Relaxed structures from a DFT study of S on Te's site at the coherent twin boundary on (111) in CdTe (F-43m)

They can include metastable forms and reference structures, such as a clean host or a free molecule. Learned potentials proposed many of the starting structures, and made any amorphous part.

A guest at one site (Cd120STe119), relaxed in r2SCAN:
240
Lattice="13.9106 -8.0313 0 0 16.0625 0 0 0 37.8799" pbc="T T T"
Cd 11.602 -4.022 0.02
Cd 0.002 0 0.012
Cd 4.635 0 0.012
Cd 2.318 4.013 0.012
Cd 6.946 4.009 0.02
Cd 2.319 12.058 0.02
Te 6.963 -4.02 2.835
Te 9.281 -0.005 2.835
Te 11.586 4.012 2.835
Te 0.001 8.038 2.836
Te 4.637 8.038 2.835
Te 9.268 8.026 2.835
Te 11.616 -4.03 2.864
Te 0.002 0 2.855
Te 4.636 -0.001 2.855
Te 2.319 4.014 2.855
Te 6.933 4.001 2.864
Te 2.319 12.072 2.864
Cd 9.281 -5.36 3.785
Cd 2.319 -1.313 3.84
Cd 6.962 -1.343 3.78
Cd 11.6 -1.342 3.785
Cd 0.024 2.663 3.841
Cd 4.615 2.663 3.84
Cd 9.269 2.671 3.785
Cd 2.319 6.699 3.78
Cd 6.949 6.688 3.784
Cd 11.587 6.689 3.781
Cd 0 10.715 3.784
Cd 4.638 10.714 3.784
Te 6.964 -1.344 6.618
Te 11.602 -1.34 6.626
Te 9.27 2.669 6.625
Te 13.907 2.684 6.625
Te 2.32 6.701 6.618
Te 6.948 6.692 6.625
Te 11.585 6.688 6.619
Te 4.641 10.715 6.625
Te 9.279 10.701 6.626
Te 2.319 -1.295 6.689
Te 0.038 2.655 6.689
Te 4.599 2.654 6.688
Cd 4.642 -2.672 7.574
Cd 9.282 -2.682 7.569
Cd 6.953 1.331 7.575
Cd 11.593 1.338 7.581
Cd 9.267 5.35 7.568
Cd 0.009 5.355 7.576
Cd 4.631 5.355 7.575
Cd 13.907 5.359 7.576
Cd 2.319 9.378 7.568
Cd 6.956 9.369 7.581
Cd 11.595 9.362 7.577
Cd 2.318 1.338 7.807
Te 11.663 -6.694 10.418
Te 9.287 -2.685 10.413
Te 4.605 -2.615 10.416
S 2.32 1.338 10.411
Te 6.887 1.336 10.416
Te 11.593 1.338 10.425
Te 0.039 5.295 10.418
Te 4.601 5.295 10.417
Te 9.261 5.346 10.413
Te 2.32 9.386 10.413
Te 6.956 9.37 10.425
Te 0.032 13.448 10.417
Cd 9.314 -5.373 11.346
Cd 11.628 -1.364 11.346
Cd 2.319 -1.12 11.271
Cd 0.195 2.566 11.271
Cd 4.447 2.567 11.27
Cd 9.235 2.659 11.346
Cd 6.921 6.668 11.346
Cd 0.005 10.752 11.346
Cd 4.634 10.752 11.346
Cd 6.966 -1.345 11.351
Cd 2.319 6.706 11.351
Cd 11.581 6.688 11.352
Te 2.319 -1.297 14.124
Te 0.035 2.657 14.124
Te 4.603 2.658 14.123
Te 6.957 -1.339 14.192
Te 11.605 -1.342 14.185
Te 9.265 2.669 14.185
Te 13.908 2.689 14.185
Te 2.32 6.694 14.192
Te 6.945 6.69 14.186
Te 11.592 6.693 14.193
Te 4.64 10.721 14.186
Te 9.283 10.701 14.186
Cd 6.966 -4.016 15.134
Cd 11.625 -4.034 15.09
Cd 0.006 0.003 15.131
Cd 4.633 0.004 15.131
Cd 9.28 -0.008 15.133
Cd 2.319 4.01 15.131
Cd 6.923 3.998 15.09
Cd 11.582 4.015 15.134
Cd 0.006 8.041 15.133
Cd 4.633 8.041 15.134
Cd 9.269 8.024 15.134
Cd 2.318 12.085 15.09
Te 11.606 -4.023 17.941
Te 6.942 4.008 17.94
Te 2.318 12.063 17.94
Te 6.96 -4.016 17.974
Te 0.001 0.001 17.968
Te 4.636 0.001 17.968
Te 9.277 -0.003 17.973
Te 2.319 4.015 17.968
Te 11.587 4.015 17.974
Te 0.001 8.037 17.974
Te 4.635 8.037 17.974
Te 9.27 8.028 17.975
Cd 11.591 -6.692 18.914
Cd 4.636 -2.678 18.913
Cd 9.29 -2.686 18.907
Cd 2.318 1.339 18.919
Cd 6.956 1.34 18.913
Cd 11.592 1.339 18.923
Cd 9.257 5.345 18.908
Cd -0.001 5.355 18.913
Cd 4.638 5.356 18.914
Cd 2.318 9.389 18.907
Cd 6.955 9.371 18.924
Cd 0 13.385 18.914
Te 11.592 -6.692 21.756
Te 4.636 -2.677 21.755
Te 9.278 -2.68 21.751
Te 2.318 1.339 21.76
Te 6.954 1.339 21.755
Te 11.591 1.339 21.764
Te -0.001 5.354 21.755
Te 4.637 5.354 21.756
Te 9.268 5.352 21.752
Te 2.317 9.376 21.751
Te 6.954 9.371 21.765
Te 0 13.386 21.756
Cd 9.274 -5.354 22.709
Cd 2.317 -1.339 22.708
Cd 6.958 -1.341 22.699
Cd 11.592 -1.34 22.709
Cd -0.001 2.678 22.708
Cd 4.637 2.677 22.708
Cd 9.271 2.677 22.709
Cd 2.318 6.697 22.7
Cd 6.954 6.692 22.709
Cd 11.588 6.691 22.7
Cd 0 10.71 22.709
Cd 4.635 10.71 22.709
Te 2.318 -1.338 25.55
Te 6.955 -1.339 25.543
Te 11.592 -1.339 25.55
Te 0 2.677 25.55
Te 4.636 2.677 25.549
Te 2.318 6.694 25.543
Te 11.59 6.692 25.544
Te 9.274 -5.354 25.55
Te 9.272 2.677 25.55
Te 6.954 6.692 25.551
Te -0.001 10.709 25.551
Te 4.636 10.709 25.55
Cd 6.955 -4.014 26.503
Cd 11.592 -4.016 26.504
Cd 4.638 -0.001 26.503
Cd 9.272 -0.001 26.502
Cd 2.318 4.018 26.503
Cd 6.954 4.015 26.504
Cd 11.591 4.017 26.503
Cd 0 8.031 26.503
Cd 4.634 8.031 26.503
Cd 9.274 8.03 26.503
Cd 13.908 8.03 26.503
Cd 2.317 12.048 26.504
Te 6.956 -4.015 29.35
Te 9.273 -0.002 29.349
Te 6.953 4.015 29.35
Te 11.59 4.016 29.35
Te 0.001 8.032 29.35
Te 4.635 8.032 29.35
Te 9.273 8.03 29.35
Te 11.593 -4.017 29.35
Te 4.638 -0.001 29.35
Te 2.318 4.017 29.35
Te 13.909 8.031 29.351
Te 2.318 12.049 29.35
Cd 9.274 -5.355 30.299
Cd 2.318 -1.337 30.301
Cd 6.956 -1.339 30.305
Cd 11.593 -1.339 30.299
Cd 0.001 2.677 30.301
Cd 4.635 2.676 30.301
Cd 9.272 2.676 30.299
Cd 2.318 6.694 30.305
Cd 6.953 6.692 30.299
Cd 11.591 6.692 30.305
Cd -0.001 10.71 30.299
Cd 4.636 10.71 30.299
Te 9.276 -5.356 33.14
Te 2.318 -1.338 33.143
Te 6.958 -1.341 33.146
Te 11.595 -1.34 33.14
Te 0.001 2.676 33.143
Te 4.636 2.676 33.143
Te 9.271 2.675 33.14
Te 2.318 6.696 33.147
Te 6.953 6.691 33.14
Te 11.589 6.691 33.147
Te 0 10.711 33.14
Te 4.637 10.711 33.14
Cd 11.594 -6.694 34.095
Cd 4.637 -2.676 34.094
Cd 9.279 -2.68 34.094
Cd 2.319 1.338 34.095
Cd 6.954 1.338 34.094
Cd 11.592 1.338 34.084
Cd 0.001 5.353 34.095
Cd 4.636 5.353 34.094
Cd 9.269 5.351 34.094
Cd 2.318 9.375 34.094
Cd 6.955 9.369 34.084
Cd 0 13.387 34.095
Te 4.638 -2.676 36.937
Te 9.285 -2.685 36.936
Te 2.319 1.338 36.937
Te 6.954 1.335 36.937
Te 11.592 1.338 36.925
Te 9.263 5.347 36.936
Te 0.003 5.353 36.937
Te 4.634 5.352 36.937
Te 2.319 9.382 36.936
Te 6.956 9.368 36.925
Te 11.594 9.367 36.937
Te -0.001 13.387 36.937
Cd 6.959 -4.018 37.874
Cd 9.276 -0.004 37.874
Cd 11.589 4.014 37.875
Cd 0.002 8.034 37.875
Cd 4.636 8.033 37.874
Cd 9.272 8.027 37.875

A guest at one site (Cd120STe119), relaxed in r2SCAN:
240
Lattice="13.9106 -8.0313 0 0 16.0625 0 0 0 37.8799" pbc="T T T"
Cd 6.956 -4.009 -0.001
Cd 11.598 -4.019 -0.002
Cd 9.276 -0.001 -0.003
Cd 11.587 4.012 -0.001
Cd 0.006 8.029 -0.001
Cd 4.637 8.035 -0.003
Cd 9.268 8.029 -0.001
Cd 13.908 8.03 -0.002
Cd 2.318 12.053 -0.002
Cd 4.637 0.027 0.051
Cd 2.342 4.002 0.05
Cd 6.932 4.002 0.05
Te 6.958 -4.012 2.84
Te 11.594 -4.019 2.84
Te 0.003 0.002 2.836
Te 9.272 0.002 2.835
Te 11.591 4.012 2.84
Te 0.005 8.032 2.84
Te 4.638 8.029 2.835
Te 9.27 8.032 2.84
Te 2.316 12.051 2.84
Te 4.637 0.05 2.899
Te 2.361 3.992 2.899
Te 6.913 3.991 2.899
Cd 9.274 -5.354 3.794
Cd 2.324 -1.338 3.783
Cd 6.951 -1.337 3.783
Cd 11.591 -1.337 3.772
Cd 0.003 2.682 3.785
Cd 9.271 2.682 3.784
Cd 2.318 6.688 3.783
Cd 6.957 6.688 3.784
Cd 11.594 6.694 3.773
Cd 0 10.709 3.794
Cd 4.637 10.708 3.773
Cd 4.637 2.678 4.026
Te 9.274 -5.353 6.632
Te 2.35 -1.275 6.621
Te 6.925 -1.275 6.62
Te 11.583 -1.332 6.611
Te 0.071 2.673 6.621
S 4.638 2.679 6.626
Te 9.204 2.673 6.621
Te 2.357 6.635 6.62
Te 6.917 6.635 6.621
Te 11.602 6.699 6.611
Te 0.001 10.709 6.632
Te 4.637 10.698 6.611
Cd 13.905 -2.673 7.547
Cd 2.512 1.45 7.489
Cd 6.764 1.449 7.49
Cd 4.637 5.136 7.489
Cd 9.281 5.357 7.547
Cd 4.637 13.38 7.547
Cd 11.631 -6.679 7.555
Cd 9.244 -2.649 7.555
Cd 11.555 1.353 7.555
Cd 2.327 9.33 7.555
Cd 6.948 9.331 7.555
Cd 0.031 13.413 7.556
Te 2.354 1.36 10.348
Te 6.921 1.36 10.348
Te 4.637 5.314 10.348
Te 11.601 -6.687 10.4
Te 9.265 -2.671 10.4
Te 13.904 -2.672 10.394
Te 11.583 1.344 10.4
Te 9.281 5.36 10.393
Te 2.319 9.36 10.4
Te 6.955 9.36 10.4
Te 0.009 13.391 10.401
Te 4.637 13.378 10.393
Cd 9.274 -5.354 11.34
Cd 2.33 -1.315 11.32
Cd 6.945 -1.315 11.32
Cd 11.586 -1.334 11.346
Cd 0.025 2.676 11.319
Cd 9.249 2.677 11.319
Cd 2.334 6.673 11.32
Cd 6.941 6.673 11.32
Cd 11.598 6.697 11.346
Cd 0 10.709 11.34
Cd 4.637 10.702 11.346
Cd 4.637 2.677 11.396
Te 9.274 -5.353 14.181
Te 2.32 -1.33 14.166
Te 6.954 -1.33 14.166
Te 11.593 -1.338 14.185
Te 0.008 2.674 14.166
Te 4.637 2.678 14.219
Te 9.266 2.674 14.166
Te 2.325 6.688 14.166
Te 6.949 6.688 14.166
Te 11.592 6.693 14.185
Te 0 10.709 14.181
Te 4.637 10.709 14.185
Cd 6.956 -4.006 15.122
Cd 11.599 -4.021 15.121
Cd 0.002 0.002 15.129
Cd 4.637 -0.009 15.139
Cd 9.272 0.002 15.129
Cd 2.31 4.021 15.139
Cd 6.964 4.021 15.139
Cd 11.585 4.011 15.122
Cd 0.008 8.028 15.121
Cd 4.637 8.029 15.129
Cd 9.266 8.029 15.121
Cd 2.317 12.056 15.122
Te 6.955 -4.013 17.965
Te 11.594 -4.017 17.965
Te 0 0 17.97
Te 4.637 -0.003 17.979
Te 9.273 0.001 17.97
Te 2.316 4.017 17.979
Te 6.958 4.017 17.979
Te 11.59 4.015 17.966
Te 0.002 8.03 17.965
Te 4.637 8.031 17.97
Te 9.272 8.03 17.965
Te 2.318 12.049 17.966
Cd 9.275 -2.678 18.916
Cd 13.907 -2.675 18.925
Cd 2.317 1.338 18.924
Cd 6.956 1.338 18.924
Cd 11.594 1.338 18.916
Cd 4.637 5.355 18.923
Cd 9.277 5.356 18.925
Cd 13.909 5.353 18.917
Cd 2.318 9.372 18.917
Cd 6.956 9.372 18.917
Cd 11.59 9.369 18.917
Cd 4.637 13.382 18.925
Te 11.591 -6.693 21.759
Te 9.274 -2.678 21.759
Te 13.909 -2.676 21.766
Te 2.318 1.338 21.765
Te 6.955 1.338 21.765
Te 11.592 1.338 21.759
Te 4.637 5.354 21.765
Te 9.275 5.355 21.766
Te 2.318 9.37 21.759
Te 6.955 9.37 21.759
Te 0 13.385 21.76
Te 4.637 13.383 21.766
Cd 9.273 -5.355 22.711
Cd 13.909 -5.355 22.713
Cd 6.956 -1.34 22.713
Cd 11.589 -1.338 22.713
Cd 4.637 2.677 22.715
Cd 9.275 2.676 22.713
Cd 2.318 6.694 22.713
Cd 6.955 6.694 22.713
Cd 11.595 6.694 22.713
Cd 0 10.708 22.711
Cd 4.637 10.705 22.713
Cd 2.317 14.723 22.713
Te 9.274 -5.355 25.553
Te 2.317 -1.339 25.555
Te 6.956 -1.339 25.555
Te 11.591 -1.338 25.554
Te 0 2.675 25.555
Te 4.637 2.676 25.557
Te 9.274 2.675 25.555
Te 2.319 6.693 25.555
Te 6.954 6.693 25.555
Te 11.593 6.693 25.555
Te 0 10.708 25.553
Te 4.637 10.706 25.554
Cd 6.955 -4.016 26.508
Cd 11.592 -4.016 26.507
Cd 0 -0.001 26.514
Cd 4.637 -0.002 26.509
Cd 9.274 -0.001 26.514
Cd 2.317 4.015 26.509
Cd 6.956 4.016 26.509
Cd 11.592 4.015 26.508
Cd 0 8.03 26.507
Cd 4.636 8.031 26.513
Cd 9.273 8.03 26.508
Cd 2.319 12.046 26.508
Te 6.955 -4.014 29.354
Te 11.594 -4.017 29.354
Te 4.637 -0.001 29.356
Te 9.276 -0.002 29.361
Te 2.318 4.015 29.356
Te 6.955 4.015 29.356
Te 11.59 4.014 29.354
Te 0.001 8.03 29.354
Te 4.637 8.034 29.361
Te 9.272 8.03 29.355
Te 13.908 8.029 29.361
Te 2.318 12.048 29.355
Cd 9.274 -5.355 30.301
Cd 2.319 -1.339 30.309
Cd 6.955 -1.338 30.309
Cd 11.596 -1.342 30.309
Cd 0.001 2.677 30.309
Cd 4.637 2.677 30.306
Cd 9.273 2.677 30.309
Cd 2.319 6.692 30.308
Cd 6.955 6.692 30.309
Cd 11.588 6.69 30.31
Cd 0 10.708 30.301
Cd 4.637 10.713 30.309
Te 9.274 -5.354 33.141
Te 4.637 2.677 33.147
Te 2.32 6.692 33.15
Te 0 10.708 33.141
Te 2.318 -1.337 33.15
Te 6.956 -1.337 33.15
Te 11.602 -1.345 33.151
Te 0.001 2.676 33.15
Te 9.272 2.676 33.151
Te 6.954 6.692 33.15
Te 11.582 6.686 33.151
Te 4.637 10.72 33.151
Cd 4.637 -2.667 34.114
Cd 9.277 -2.677 34.09
Cd 2.32 1.339 34.101
Cd 6.953 1.339 34.101
Cd 11.594 1.336 34.09
Cd 0.009 5.349 34.114
Cd 9.264 5.349 34.115
Cd 4.637 5.352 34.102
Cd 13.908 5.354 34.09
Cd 2.32 9.372 34.09
Cd 6.954 9.372 34.09
Cd 11.591 9.367 34.09
Te 9.28 -2.679 36.931
Te 2.32 1.339 36.944
Te 6.954 1.34 36.944
Te 11.596 1.334 36.931
Te 4.637 5.353 36.944
Te 13.905 5.353 36.931
Te 2.32 9.376 36.931
Te 6.954 9.376 36.931
Te 11.588 9.366 36.931
Te 4.637 -2.651 36.958
Te 0.022 5.342 36.958
Te 9.252 5.342 36.959

A guest at one site (Cd120STe119), relaxed in r2SCAN:
240
Lattice="13.9106 -8.0313 0 0 16.0625 0 0 0 37.8799" pbc="T T T"
Cd 6.956 -4.013 0
Cd 11.596 -4.018 0
Cd 0.001 0 -0.003
Cd 4.638 -0.001 -0.002
Cd 9.275 0 -0.003
Cd 2.319 4.016 -0.002
Cd 6.957 4.016 -0.002
Cd 11.591 4.014 0
Cd 0.004 8.029 0
Cd 4.638 8.031 -0.003
Cd 9.272 8.029 0
Cd 2.319 12.049 0
Te 6.957 -4.009 2.842
Te 11.599 -4.02 2.842
Te 0 -0.001 2.839
Te 4.638 -0.002 2.84
Te 9.276 -0.001 2.839
Te 2.318 4.016 2.84
Te 6.957 4.016 2.84
Te 11.587 4.011 2.842
Te 0.007 8.028 2.842
Te 4.638 8.032 2.839
Te 9.269 8.028 2.842
Te 2.319 12.053 2.842
Cd 9.275 -5.355 3.783
Cd 2.318 -1.332 3.799
Cd 6.958 -1.332 3.799
Cd 11.595 -1.34 3.785
Cd 0.006 2.672 3.799
Cd 4.638 2.677 3.78
Cd 9.27 2.672 3.799
Cd 2.326 6.69 3.799
Cd 6.95 6.69 3.799
Cd 11.591 6.691 3.785
Cd 0.001 10.708 3.783
Cd 4.638 10.71 3.785
Te 9.274 -5.355 6.624
Te 2.32 -1.324 6.641
Te 6.955 -1.324 6.641
Te 11.594 -1.34 6.625
Te 0.014 2.67 6.641
Te 4.638 2.677 6.623
Te 9.261 2.67 6.641
Te 2.332 6.684 6.641
Te 6.943 6.684 6.641
Te 11.591 6.692 6.625
Te 0.001 10.708 6.624
Te 4.637 10.709 6.625
Cd 11.594 -6.692 7.576
Cd 4.638 -2.676 7.577
Cd 9.273 -2.677 7.575
Cd 2.339 1.35 7.622
Cd 6.936 1.35 7.623
Cd 11.591 1.339 7.575
Cd 4.637 5.331 7.623
Cd 0.002 5.353 7.577
Cd 9.273 5.353 7.577
Cd 2.319 9.368 7.575
Cd 6.956 9.368 7.575
Cd 0.002 13.386 7.575
Te 11.594 -6.692 10.421
Te 4.637 -2.673 10.421
Te 9.272 -2.677 10.421
Te 11.59 1.34 10.421
Te 0.003 5.352 10.421
Te 9.27 5.352 10.421
Te 2.318 9.368 10.421
Te 6.955 9.368 10.421
Te 0.002 13.386 10.421
Te 2.36 1.362 10.476
Te 6.913 1.363 10.476
Te 4.637 5.306 10.476
Cd 9.274 -5.354 11.372
Cd 2.315 -1.333 11.366
Cd 6.959 -1.333 11.366
Cd 11.595 -1.341 11.361
Cd 0.003 2.671 11.366
Cd 9.27 2.671 11.366
Cd 2.325 6.693 11.366
Cd 6.948 6.693 11.366
Cd 11.589 6.691 11.361
Cd 0 10.708 11.372
Cd 4.637 10.712 11.361
Cd 4.636 2.677 11.599
Te 9.273 -5.354 14.21
Te 2.355 -1.281 14.202
Te 6.918 -1.281 14.202
Te 11.601 -1.344 14.199
Te 0.068 2.68 14.202
S 4.636 2.677 14.198
Te 9.204 2.68 14.202
Te 2.35 6.632 14.202
Te 6.923 6.631 14.202
Te 11.583 6.687 14.2
Te -0.001 10.708 14.21
Te 4.636 10.719 14.199
Cd 6.95 -3.976 15.133
Cd 11.628 -4.031 15.133
Cd 9.277 -0.002 15.132
Cd 4.636 0.221 15.059
Cd 2.509 3.905 15.059
Cd 6.764 3.905 15.06
Cd 11.554 4 15.133
Cd 0.031 8.007 15.133
Cd 4.636 8.036 15.131
Cd 9.241 8.007 15.133
Cd 13.906 8.029 15.131
Cd 2.323 12.086 15.133
Te 4.636 0.04 17.912
Te 2.353 3.996 17.912
Te 6.92 3.996 17.912
Te 6.957 -4.005 17.972
Te 11.6 -4.023 17.973
Te 0 0 17.975
Te 9.273 0 17.975
Te 11.583 4.008 17.972
Te 0.01 8.028 17.972
Te 4.636 8.031 17.974
Te 9.262 8.028 17.972
Te 2.315 12.058 17.972
Cd 9.283 -2.676 18.919
Cd 4.636 -2.641 18.876
Cd 2.323 1.342 18.918
Cd 6.949 1.341 18.918
Cd 11.595 1.329 18.919
Cd 0.031 5.336 18.876
Cd 4.636 5.348 18.919
Cd 9.241 5.336 18.876
Cd 13.9 5.356 18.919
Cd 2.324 9.377 18.919
Cd 6.948 9.378 18.919
Cd 11.588 9.36 18.919
Te 4.637 -2.662 21.727
Te 0.013 5.346 21.727
Te 9.26 5.346 21.727
Te 9.278 -2.678 21.759
Te 2.319 1.339 21.755
Te 6.954 1.339 21.755
Te 11.595 1.335 21.759
Te 4.637 5.353 21.755
Te 13.905 5.353 21.759
Te 2.32 9.374 21.759
Te 6.953 9.374 21.759
Te 11.589 9.366 21.759
Cd 9.273 -5.354 22.708
Cd 13.909 -5.353 22.7
Cd 6.955 -1.34 22.7
Cd 11.607 -1.348 22.693
Cd 4.636 2.677 22.705
Cd 9.275 2.678 22.7
Cd 2.317 6.693 22.7
Cd 6.956 6.693 22.7
Cd 11.576 6.683 22.693
Cd 0 10.708 22.708
Cd 4.636 10.726 22.693
Cd 2.318 14.722 22.7
Te 9.274 -5.354 25.549
Te 2.319 -1.339 25.542
Te 6.955 -1.339 25.542
Te 11.597 -1.342 25.537
Te 0 2.677 25.542
Te 4.637 2.677 25.546
Te 9.274 2.677 25.542
Te 2.318 6.692 25.542
Te 6.956 6.692 25.542
Te 11.587 6.689 25.537
Te 0 10.708 25.549
Te 4.637 10.714 25.537
Cd 6.955 -4.015 26.499
Cd 11.593 -4.016 26.499
Cd 4.637 -0.001 26.498
Cd 9.277 -0.002 26.49
Cd 2.318 4.016 26.498
Cd 6.956 4.016 26.498
Cd 11.591 4.015 26.499
Cd 0 8.03 26.499
Cd 4.637 8.035 26.49
Cd 9.273 8.03 26.499
Cd 13.907 8.029 26.49
Cd 2.319 12.047 26.499
Te 6.956 -4.016 29.346
Te 11.593 -4.016 29.346
Te 0 -0.001 29.339
Te 4.638 -0.001 29.345
Te 9.275 -0.001 29.339
Te 2.319 4.016 29.345
Te 6.956 4.016 29.345
Te 11.593 4.015 29.346
Te 0.001 8.031 29.346
Te 4.638 8.032 29.339
Te 9.274 8.031 29.346
Te 2.319 12.047 29.346
Cd 9.274 -5.354 30.295
Cd 2.318 -1.338 30.294
Cd 6.958 -1.338 30.294
Cd 11.592 -1.338 30.295
Cd 0.001 2.675 30.294
Cd 4.638 2.677 30.294
Cd 9.275 2.675 30.294
Cd 2.321 6.693 30.294
Cd 6.954 6.693 30.294
Cd 11.594 6.693 30.295
Cd 0.001 10.708 30.295
Cd 4.638 10.707 30.295
Te 9.275 -5.355 33.136
Te 2.318 -1.339 33.136
Te 6.957 -1.339 33.136
Te 11.593 -1.339 33.136
Te 0.001 2.676 33.136
Te 4.638 2.677 33.136
Te 9.275 2.676 33.136
Te 2.32 6.693 33.136
Te 6.956 6.693 33.136
Te 11.594 6.693 33.136
Te 0.001 10.708 33.136
Te 4.638 10.707 33.136
Cd 11.593 -6.693 34.088
Cd 4.638 -2.677 34.084
Cd 9.275 -2.678 34.088
Cd 2.32 1.338 34.086
Cd 6.956 1.338 34.086
Cd 11.594 1.338 34.088
Cd 0.001 5.354 34.084
Cd 4.638 5.354 34.086
Cd 9.274 5.354 34.084
Cd 2.319 9.37 34.088
Cd 6.957 9.37 34.088
Cd 0.001 13.385 34.088
Te 4.638 -2.677 36.926
Te 9.277 -2.678 36.93
Te 2.32 1.338 36.928
Te 6.956 1.338 36.928
Te 11.595 1.337 36.93
Te 0.001 5.354 36.926
Te 4.638 5.353 36.928
Te 9.275 5.354 36.926
Te 2.32 9.371 36.93
Te 6.956 9.371 36.93
Te 11.592 9.368 36.93
Te -0.001 13.384 36.93
